Relaxed structures from a DFT study of a free-standing 0.56 nm diameter [0001] nanowire of Pd2Si (P-62m); 6 atoms per repeat

They can include metastable forms, forms that only their symmetry keeps from distorting, and reference structures, such as a clean host or a free molecule. Many lattices were held, and may come from another functional.

A wire (4 Pd and 2 Si atoms), relaxed in PBEsol:
6
Lattice="3.5042 0 0 0 16.1 0 0 -8.05 13.943" pbc="T F F"
Pd 0 5.463 5.559
Si 1.752 4.006 5.755
Pd 0 2.551 6.228
Pd 1.752 5.5 7.716
Si 0 4.044 8.187
Pd 1.752 2.586 8.384

A wire (4 Pd and 2 Si atoms), relaxed in r2SCAN:
6
Lattice="3.5042 0 0 0 16.1 0 0 -8.05 13.943" pbc="T F F"
Pd 0 5.41 5.633
Si 1.752 3.938 5.824
Pd 0 2.471 6.144
Pd 1.752 5.579 7.799
Si 0 4.11 8.12
Pd 1.752 2.641 8.309
